Relaxed structures: P4/mmm Sr2Nb5O9(001) on P42/mnm Ti2N(110)

5 cells of Sr2Nb5O9(001) on 4 of Ti2N(110), with [110] along [001]; the film is strained by +3.3% and −4.7% in the plane and +0.6% along its normal. The learned potential PET-MAD placed the film on the substrate, for up to three pairs of terminations. DFT then relaxed up to 6 Å on each side of the interface, with the rest of the substrate held and the rest of the film rigid, and the same atoms of each slab alone.

The interface (32 N, 25 Nb, 45 O, 10 Sr and 64 Ti atoms), relaxed in r2SCAN+rVV10:
176
Lattice="-6.0471 0 0 -3.0236 -13.9532 0 0 0 38.4" pbc="T T F"
N -6.049 -6.981 7.033
N -3.026 -6.981 7.033
N -3.026 -0.005 7.033
N -0.002 -0.005 7.033
N -7.56 -10.47 7.235
N -4.537 -10.47 7.235
N -4.537 -3.494 7.235
N -1.513 -3.494 7.235
Ti -7.559 -12.542 7.251
Ti -4.536 -12.542 7.251
Ti -7.559 -8.397 7.252
Ti -4.535 -8.397 7.252
Ti -4.536 -5.565 7.251
Ti -1.512 -5.565 7.251
Ti -4.535 -1.421 7.252
Ti -1.511 -1.421 7.252
Ti -6.047 -10.468 8.502
Ti -3.024 -10.468 8.502
Ti -6.047 -3.491 8.502
Ti -3.024 -3.491 8.502
Ti -6.047 -6.981 9.193
Ti -3.024 -6.981 9.193
Ti -6.047 -0.004 9.193
Ti -3.024 -0.004 9.193
Ti -7.559 -11.888 10.607
Ti -4.536 -11.888 10.607
N -6.048 -10.467 10.584
N -3.024 -10.467 10.584
Ti -7.559 -9.049 10.609
Ti -4.536 -9.049 10.609
N -7.559 -6.981 10.615
N -4.535 -6.981 10.615
Ti -4.536 -4.911 10.607
Ti -1.512 -4.911 10.607
N -6.048 -3.491 10.584
N -3.024 -3.491 10.584
Ti -4.536 -2.073 10.609
Ti -1.512 -2.073 10.609
N -4.535 -0.005 10.615
N -1.512 -0.005 10.615
Ti -6.047 -6.977 12.003
Ti -3.024 -6.977 12.003
Ti -3.024 0 12.003
Ti 0 0 12.003
Ti -6.047 -10.465 12.653
Ti -3.024 -10.465 12.653
Ti -6.047 -3.488 12.653
Ti -3.024 -3.488 12.653
Ti -7.559 -12.534 14.072
Ti -4.535 -12.534 14.072
N -7.559 -10.465 14.072
N -4.535 -10.465 14.072
Ti -7.559 -8.396 14.072
Ti -4.535 -8.396 14.072
N -6.047 -6.977 14.072
N -3.024 -6.977 14.072
Ti -4.535 -5.558 14.072
Ti -1.512 -5.558 14.072
N -4.535 -3.488 14.072
N -1.512 -3.488 14.072
Ti -4.535 -1.419 14.072
Ti -1.512 -1.419 14.072
N -3.024 0 14.072
N 0 0 14.072
Ti -6.047 -10.465 15.402
Ti -3.023 -10.465 15.402
Ti -6.045 -3.488 15.524
Ti -3.026 -3.488 15.524
Ti -6.053 -6.942 16.167
Ti -3.017 -6.943 16.167
Ti -3.017 -0.025 16.167
Ti -0.006 -0.024 16.167
Ti -7.56 -11.863 17.382
N -6.047 -10.461 17.359
N -3.023 -10.46 17.359
Ti -4.534 -9.058 17.378
Ti -4.536 -11.888 17.483
Ti -7.558 -9.033 17.48
N -7.559 -13.909 17.611
N -4.535 -7.013 17.61
Ti -4.535 -4.927 17.642
Ti -1.512 -4.893 17.609
N -6.042 -3.484 17.617
N -3.029 -3.484 17.617
Ti -1.512 -2.074 17.608
Ti -4.535 -2.041 17.637
N -1.511 -6.961 17.656
N -1.512 -0.007 17.658
Ti -6.079 -13.694 19.037
Ti -2.993 -13.694 19.037
Ti -6.018 -7.224 19.035
Ti -3.053 -7.224 19.035
Ti -6.046 -10.454 19.34
Ti -3.023 -10.456 19.34
Ti -5.904 -3.476 19.681
Ti -3.166 -3.478 19.681
O -6.036 -13.415 21.098
O -3.034 -13.415 21.098
Nb -4.535 -11.979 21.099
Nb -7.56 -8.927 21.099
O -6.057 -7.492 21.097
O -3.015 -7.491 21.097
Nb -4.536 -6.03 21.117
Nb -4.535 -0.921 21.125
O -6.047 -10.452 21.27
O -3.024 -10.453 21.269
O -6.026 -4.747 21.398
O -3.046 -4.746 21.399
O -6.025 -2.206 21.398
O -3.044 -2.204 21.398
Nb -1.512 -3.476 21.633
O -7.559 -11.845 23.209
O -4.535 -9.056 23.208
Nb -6.064 -13.254 23.262
Nb -3.006 -13.256 23.263
Nb -6.048 -10.45 23.329
Nb -3.023 -10.45 23.328
Nb -6.033 -7.649 23.261
Nb -3.038 -7.649 23.262
O -1.512 -6.27 23.339
O -1.512 -0.678 23.34
Nb -6.04 -4.887 23.505
Nb -3.031 -4.886 23.504
O -4.535 -3.474 23.469
Nb -6.041 -2.063 23.504
Nb -3.029 -2.063 23.505
Nb -4.537 -11.841 25.306
Nb -7.561 -9.061 25.306
O -6.052 -13.218 25.444
O -3.021 -13.216 25.443
O -6.046 -7.684 25.444
O -3.029 -7.685 25.443
Nb -4.537 -6.304 25.367
Nb -1.513 -3.475 25.407
Nb -4.537 -0.645 25.366
O -3.025 -10.452 25.487
O -6.048 -10.45 25.487
O -6.046 -4.892 25.616
O -3.025 -4.896 25.617
O -6.046 -2.056 25.616
O -3.024 -2.053 25.617
Sr -7.544 -11.842 27.272
Sr -4.521 -9.052 27.272
Sr -1.497 -6.261 27.272
Sr -4.521 -3.47 27.272
Sr -1.497 -0.68 27.272
O -4.549 -11.85 27.481
O -7.572 -9.06 27.481
O -4.549 -6.269 27.481
O -1.525 -3.478 27.481
O -4.549 -0.688 27.481
O -6.051 -13.242 29.445
O -3.019 -13.234 29.445
Nb -4.533 -11.843 29.441
O -3.027 -10.451 29.445
O -6.042 -10.443 29.445
Nb -7.556 -9.053 29.441
O -6.051 -7.66 29.445
O -3.019 -7.652 29.445
Nb -4.533 -6.262 29.441
O -6.042 -4.862 29.445
O -3.027 -4.87 29.445
Nb -1.509 -3.471 29.441
O -6.051 -2.079 29.445
O -3.019 -2.071 29.445
Nb -4.533 -0.68 29.441
Sr -7.528 -11.838 31.095
Sr -4.505 -9.047 31.095
Sr -1.481 -6.257 31.095
Sr -4.505 -3.466 31.095
Sr -1.481 -0.675 31.095
O -4.568 -11.857 31.402
O -7.592 -9.067 31.402
O -4.568 -6.276 31.402
O -1.545 -3.485 31.402
O -4.568 -0.695 31.402

The strained slab of P4/mmm Sr2Nb5O9(001) alone (25 Nb, 45 O and 10 Sr atoms), relaxed in r2SCAN+rVV10:
80
Lattice="-6.0471 0 0 -3.0236 -13.9532 0 0 0 24" pbc="T T F"
O -6.049 -13.221 6.959
O -3.024 -13.221 6.96
Nb -4.536 -11.827 7.05
O -6.048 -10.431 6.96
O -3.025 -10.431 6.96
Nb -7.56 -9.036 7.049
O -6.048 -7.641 6.96
O -3.025 -7.641 6.96
Nb -4.536 -6.245 7.049
O -6.048 -4.85 6.96
O -3.025 -4.85 6.96
Nb -1.513 -3.454 7.05
O -6.049 -2.059 6.96
O -3.024 -2.059 6.96
Nb -4.536 -0.663 7.05
Nb -6.047 -13.221 9.014
Nb -3.026 -13.221 9.017
Nb -6.049 -10.431 9.018
Nb -3.024 -10.431 9.014
Nb -6.048 -7.641 9.014
Nb -3.024 -7.641 9.018
Nb -6.049 -4.849 9.018
Nb -3.024 -4.849 9.015
Nb -6.048 -2.058 9.015
Nb -3.025 -2.058 9.018
O -7.56 -11.827 9.105
O -4.536 -9.036 9.105
O -1.513 -6.245 9.105
O -4.536 -3.454 9.106
O -1.513 -0.664 9.105
Nb -4.538 -11.827 11.051
Nb -7.561 -9.037 11.05
Nb -4.538 -6.246 11.051
Nb -1.514 -3.455 11.051
Nb -4.538 -0.664 11.051
O -6.049 -13.222 11.194
O -3.024 -13.221 11.198
O -6.048 -10.43 11.198
O -3.026 -10.432 11.194
O -6.049 -7.641 11.194
O -3.024 -7.64 11.198
O -3.026 -4.851 11.194
O -6.048 -4.849 11.198
O -6.049 -2.06 11.194
O -3.025 -2.058 11.198
Sr -7.546 -11.824 12.936
Sr -4.522 -9.033 12.936
Sr -1.498 -6.242 12.936
Sr -4.522 -3.452 12.936
Sr -1.498 -0.661 12.936
O -4.55 -11.832 13.145
O -7.574 -9.041 13.145
O -4.55 -6.25 13.145
O -1.526 -3.46 13.145
O -4.55 -0.669 13.145
O -6.052 -13.223 15.11
O -3.02 -13.215 15.109
Nb -4.534 -11.824 15.106
O -6.044 -10.424 15.109
O -3.029 -10.433 15.11
Nb -7.558 -9.034 15.106
O -6.052 -7.642 15.11
O -3.02 -7.634 15.109
Nb -4.534 -6.243 15.106
O -3.029 -4.851 15.11
O -6.044 -4.843 15.109
Nb -1.51 -3.453 15.106
O -6.052 -2.061 15.11
O -3.02 -2.052 15.109
Nb -4.534 -0.662 15.106
Sr -7.53 -11.819 16.759
Sr -4.506 -9.029 16.759
Sr -1.482 -6.238 16.759
Sr -4.506 -3.447 16.759
Sr -1.482 -0.657 16.759
O -4.57 -11.839 17.067
O -7.593 -9.048 17.067
O -4.57 -6.257 17.067
O -1.546 -3.467 17.067
O -4.57 -0.676 17.067

The interface (32 N, 25 Nb, 45 O, 10 Sr and 64 Ti atoms), relaxed in r2SCAN+rVV10:
176
Lattice="-6.0471 0 0 -3.0236 -13.9532 0 0 0 38.4" pbc="T T F"
Ti -6.047 -6.993 6.593
Ti -3.023 -6.993 6.593
Ti -6.047 -0.016 6.593
Ti -3.023 -0.016 6.593
N -6.047 -10.476 7.867
N -3.024 -10.476 7.867
N -7.559 -6.984 7.883
N -4.535 -6.984 7.883
N -6.047 -3.499 7.867
N -3.024 -3.499 7.867
N -4.535 -0.007 7.883
N -1.512 -0.007 7.883
Ti -7.559 -11.861 7.961
Ti -4.536 -11.861 7.961
Ti -7.558 -9.085 7.964
Ti -4.534 -9.085 7.964
Ti -4.536 -4.884 7.961
Ti -1.512 -4.884 7.961
Ti -4.534 -2.108 7.964
Ti -1.511 -2.108 7.964
Ti -6.047 -6.982 9.323
Ti -3.024 -6.982 9.323
Ti -6.047 -0.006 9.323
Ti -3.024 -0.006 9.323
Ti -6.047 -10.468 9.994
Ti -3.024 -10.468 9.994
Ti -6.047 -3.492 9.994
Ti -3.024 -3.492 9.994
Ti -7.559 -12.542 11.392
Ti -4.535 -12.542 11.392
N -7.559 -10.47 11.401
N -4.535 -10.47 11.401
Ti -7.559 -8.395 11.392
Ti -4.535 -8.395 11.392
N -6.047 -6.979 11.388
N -3.023 -6.979 11.388
Ti -4.535 -5.565 11.392
Ti -1.512 -5.565 11.392
N -4.535 -3.493 11.401
N -1.512 -3.493 11.401
Ti -4.535 -1.419 11.392
Ti -1.512 -1.419 11.392
N -3.023 -0.002 11.388
N 0 -0.002 11.388
Ti -6.047 -10.465 12.799
Ti -3.024 -10.465 12.799
Ti -6.047 -3.488 12.799
Ti -3.024 -3.488 12.799
Ti -6.047 -6.977 13.45
Ti -3.024 -6.977 13.45
Ti -3.024 0 13.45
Ti 0 0 13.45
N -7.559 -13.948 14.837
N -1.512 -0.008 14.837
Ti -7.56 -11.869 14.874
Ti -4.537 -11.873 14.871
N -6.046 -10.457 14.872
N -3.025 -10.457 14.872
Ti -7.558 -9.041 14.871
Ti -4.534 -9.041 14.868
N -4.535 -6.978 14.883
N -1.512 -6.978 14.887
Ti -4.537 -4.915 14.866
Ti -1.513 -4.915 14.869
N -6.046 -3.498 14.871
N -3.025 -3.498 14.871
Ti -4.534 -2.083 14.872
Ti -1.51 -2.087 14.876
Ti -3.023 0 16.228
Ti 0 -0.001 16.227
Ti -6.048 -6.977 16.315
Ti -3.023 -6.978 16.315
Ti -6.046 -10.442 16.943
Ti -3.025 -10.442 16.942
Ti -6.047 -3.52 16.941
Ti -3.024 -3.52 16.941
Ti -4.534 -12.603 18.233
Ti -4.536 -1.358 18.232
Ti -7.557 -12.572 18.323
N -7.559 -10.451 18.343
N -4.535 -10.514 18.337
Ti -7.56 -8.355 18.325
Ti -1.511 -5.607 18.328
N -1.511 -3.51 18.342
N -4.535 -3.448 18.333
Ti -1.513 -1.388 18.319
N -6.047 -0.004 18.329
N -3.023 -0.004 18.332
Ti -4.536 -8.384 18.448
Ti -4.534 -5.578 18.45
N -6.04 -6.981 18.497
N -3.03 -6.982 18.497
Ti -6.052 -10.642 19.7
Ti -3.021 -10.642 19.7
Ti -6.049 -3.32 19.696
Ti -3.021 -3.322 19.696
Nb -7.56 -12.593 21.563
O -6.062 -11.09 21.643
O -3.01 -11.09 21.643
O -6.063 -2.89 21.641
O -3.009 -2.891 21.641
Nb -1.513 -1.381 21.568
O -6.047 -0.012 21.659
O -3.025 -0.012 21.658
Nb -4.537 -9.581 21.778
O -6.078 -8.334 21.823
O -2.992 -8.335 21.822
Nb -7.56 -6.99 21.847
O -6.078 -5.649 21.821
O -2.996 -5.649 21.821
Nb -4.536 -4.399 21.772
O -4.536 -12.572 23.73
Nb -6.059 -11.189 23.733
Nb -3.014 -11.19 23.733
Nb -6.058 -2.792 23.731
Nb -3.012 -2.791 23.729
O -4.536 -1.409 23.728
O -7.559 -9.794 23.832
O -1.513 -4.189 23.829
Nb -3.021 -0.016 23.753
Nb -0.003 -0.016 23.75
Nb -6.066 -8.381 23.901
Nb -3.004 -8.381 23.898
O -4.536 -6.991 23.907
Nb -6.068 -5.602 23.896
Nb -3.005 -5.603 23.899
Nb -7.561 -12.586 25.766
Nb -4.537 -9.812 25.808
Nb -4.537 -4.172 25.808
Nb -1.514 -1.399 25.765
O -6.049 -11.199 25.908
O -3.024 -11.198 25.908
Nb -7.561 -6.992 25.85
O -6.05 -2.786 25.907
O -3.025 -2.786 25.905
O -6.048 -0.017 25.927
O -3.025 -0.015 25.929
O -6.049 -8.406 26.03
O -3.024 -8.408 26.029
O -6.049 -5.578 26.028
O -3.022 -5.575 26.029
Sr -4.521 -12.57 27.707
Sr -7.544 -9.779 27.707
Sr -4.521 -6.989 27.707
Sr -1.497 -4.198 27.707
Sr -4.521 -1.407 27.707
O -7.572 -12.578 27.916
O -4.549 -9.787 27.916
O -1.525 -6.997 27.916
O -4.549 -4.206 27.916
O -1.525 -1.415 27.916
Nb -7.556 -12.571 29.876
O -6.051 -11.179 29.88
O -3.019 -11.171 29.88
Nb -4.533 -9.78 29.876
O -6.042 -8.38 29.88
O -3.028 -8.388 29.88
Nb -7.556 -6.989 29.876
O -6.051 -5.598 29.88
O -3.019 -5.589 29.88
Nb -4.533 -4.199 29.876
O -6.042 -2.799 29.88
O -3.028 -2.807 29.88
Nb -1.509 -1.408 29.876
O -3.019 -0.008 29.88
O -0.004 -0.016 29.88
Sr -4.505 -12.565 31.529
Sr -7.528 -9.775 31.529
Sr -4.505 -6.984 31.529
Sr -1.481 -4.194 31.529
Sr -4.505 -1.403 31.529
O -7.592 -12.585 31.837
O -4.568 -9.794 31.837
O -1.545 -7.004 31.837
O -4.568 -4.213 31.837
O -1.545 -1.422 31.837

The interface (32 N, 25 Nb, 45 O, 10 Sr and 64 Ti atoms), relaxed in r2SCAN+rVV10:
176
Lattice="-6.0471 0 0 -3.0236 -13.9532 0 0 0 38.4" pbc="T T F"
Ti -6.051 -10.467 6.873
Ti -3.028 -10.467 6.873
Ti -6.051 -3.49 6.873
Ti -3.028 -3.49 6.873
Ti -6.048 -6.982 7.39
Ti -3.024 -6.982 7.39
Ti -3.025 -0.005 7.39
Ti -0.001 -0.005 7.39
N -4.536 -6.979 8.701
N -1.513 -6.979 8.701
N -4.536 -0.003 8.701
N -1.513 -0.003 8.701
Ti -7.559 -11.884 8.83
Ti -4.535 -11.884 8.83
Ti -7.559 -9.048 8.836
Ti -4.536 -9.048 8.836
Ti -4.535 -4.907 8.83
Ti -1.511 -4.907 8.83
Ti -4.536 -2.072 8.836
Ti -1.512 -2.072 8.836
N -6.048 -10.465 8.858
N -3.024 -10.465 8.858
N -6.048 -3.489 8.858
N -3.024 -3.489 8.858
Ti -6.048 -13.951 10.191
Ti -3.024 -13.951 10.191
Ti -6.048 -6.974 10.191
Ti -3.024 -6.974 10.191
Ti -6.048 -10.464 10.879
Ti -3.024 -10.464 10.879
Ti -6.048 -3.488 10.879
Ti -3.024 -3.488 10.879
Ti -7.559 -12.534 12.264
Ti -4.535 -12.534 12.264
N -7.559 -10.465 12.264
N -4.535 -10.465 12.264
Ti -7.559 -8.396 12.264
Ti -4.535 -8.396 12.264
N -6.047 -6.977 12.264
N -3.024 -6.977 12.264
Ti -4.535 -5.558 12.264
Ti -1.512 -5.558 12.264
N -4.535 -3.488 12.264
N -1.512 -3.488 12.264
Ti -4.535 -1.419 12.264
Ti -1.512 -1.419 12.264
N -3.024 0 12.264
N 0 0 12.264
Ti -6.047 -10.465 13.683
Ti -3.024 -10.465 13.683
Ti -6.047 -3.488 13.683
Ti -3.024 -3.488 13.683
Ti -6.047 -6.977 14.333
Ti -3.024 -6.977 14.333
Ti -3.024 0 14.333
Ti 0 0 14.333
N -7.556 -6.978 15.73
N -4.539 -6.978 15.73
Ti -4.545 -4.904 15.706
Ti -1.505 -4.903 15.705
N -6.047 -3.483 15.744
N -3.024 -3.483 15.704
Ti -4.545 -2.064 15.73
Ti -1.5 -2.064 15.729
N -7.564 -13.948 15.765
N -4.531 -13.948 15.765
Ti -7.555 -11.879 15.767
Ti -4.541 -11.88 15.768
N -6.047 -10.47 15.824
N -3.024 -10.467 15.783
Ti -7.55 -9.055 15.766
Ti -4.542 -9.055 15.767
Ti -3.023 -6.939 17.098
Ti -6.047 -6.926 17.167
Ti -6.047 -0.026 17.23
Ti -3.024 -0.014 17.152
Ti -3.024 -3.499 17.739
Ti -6.047 -3.508 17.834
Ti -3.024 -10.486 17.889
Ti -6.047 -10.511 18
N -4.502 -3.548 19.109
N -1.545 -3.548 19.11
N -7.625 -10.405 19.221
N -4.47 -10.405 19.221
Ti -7.6 -8.314 19.21
Ti -4.494 -8.313 19.21
N -6.047 -6.919 19.207
N -3.024 -6.926 19.157
Ti -4.474 -5.521 19.214
Ti -1.574 -5.521 19.214
N -3.023 -0.089 19.232
Ti -7.524 -12.639 19.337
Ti -4.571 -12.639 19.335
Ti -4.463 -1.539 19.255
Ti -1.584 -1.54 19.256
N -6.048 -0.121 19.304
Nb -3.024 -3.6 20.731
Nb -3.024 -9.858 20.881
O -7.59 -8.208 21.33
O -4.504 -8.207 21.33
Nb -6.047 -6.764 21.293
O -4.527 -5.244 21.257
O -1.521 -5.243 21.257
O -4.494 -2.158 21.309
O -1.553 -2.157 21.31
Nb -6.047 -0.758 21.388
O -7.575 -13.343 21.512
O -4.52 -13.343 21.511
Nb -6.047 -12.027 21.691
O -7.541 -10.75 21.743
O -4.554 -10.749 21.742
O -3.024 -6.588 23.333
Nb -4.537 -5.192 23.327
Nb -1.513 -5.191 23.325
O -6.048 -3.782 23.268
Nb -7.573 -7.985 23.411
Nb -4.522 -7.987 23.411
Nb -4.549 -2.374 23.394
Nb -1.498 -2.372 23.398
O -3.024 -0.989 23.481
Nb -7.551 -13.536 23.589
Nb -4.545 -13.535 23.589
O -6.048 -9.343 23.64
O -3.024 -12.127 23.657
Nb -7.542 -10.74 23.749
Nb -4.552 -10.741 23.749
Nb -6.05 -6.549 25.403
Nb -3.026 -3.807 25.402
O -4.538 -5.17 25.537
O -1.513 -5.169 25.536
Nb -6.048 -1.042 25.483
Nb -6.049 -12.166 25.583
Nb -3.026 -9.302 25.554
O -7.572 -7.919 25.614
O -4.527 -7.918 25.615
O -4.536 -2.424 25.581
O -1.514 -2.425 25.582
O -7.559 -13.59 25.725
O -4.537 -13.589 25.723
O -7.563 -10.736 25.853
O -4.531 -10.742 25.852
Sr -3.01 -12.152 27.413
Sr -6.033 -9.361 27.413
Sr -3.01 -6.57 27.413
Sr -6.033 -3.78 27.413
Sr -3.01 -0.989 27.413
O -6.061 -12.16 27.622
O -3.038 -9.369 27.622
O -6.061 -6.578 27.622
O -3.038 -3.788 27.622
O -6.061 -0.997 27.622
O -7.564 -13.551 29.587
O -4.531 -13.543 29.586
Nb -6.045 -12.152 29.583
O -7.555 -10.752 29.586
O -4.54 -10.761 29.587
Nb -3.022 -9.362 29.583
O -7.564 -7.97 29.587
O -4.531 -7.962 29.586
Nb -6.045 -6.571 29.583
O -4.54 -5.179 29.587
O -1.508 -5.171 29.586
Nb -3.022 -3.781 29.583
O -4.531 -2.38 29.586
O -1.516 -2.389 29.587
Nb -6.045 -0.99 29.583
Sr -2.993 -12.147 31.236
Sr -6.017 -9.357 31.236
Sr -2.994 -6.566 31.236
Sr -6.017 -3.775 31.236
Sr -2.994 -0.985 31.236
O -6.081 -12.167 31.544
O -3.057 -9.376 31.544
O -6.081 -6.585 31.544
O -3.057 -3.795 31.544
O -6.081 -1.004 31.544
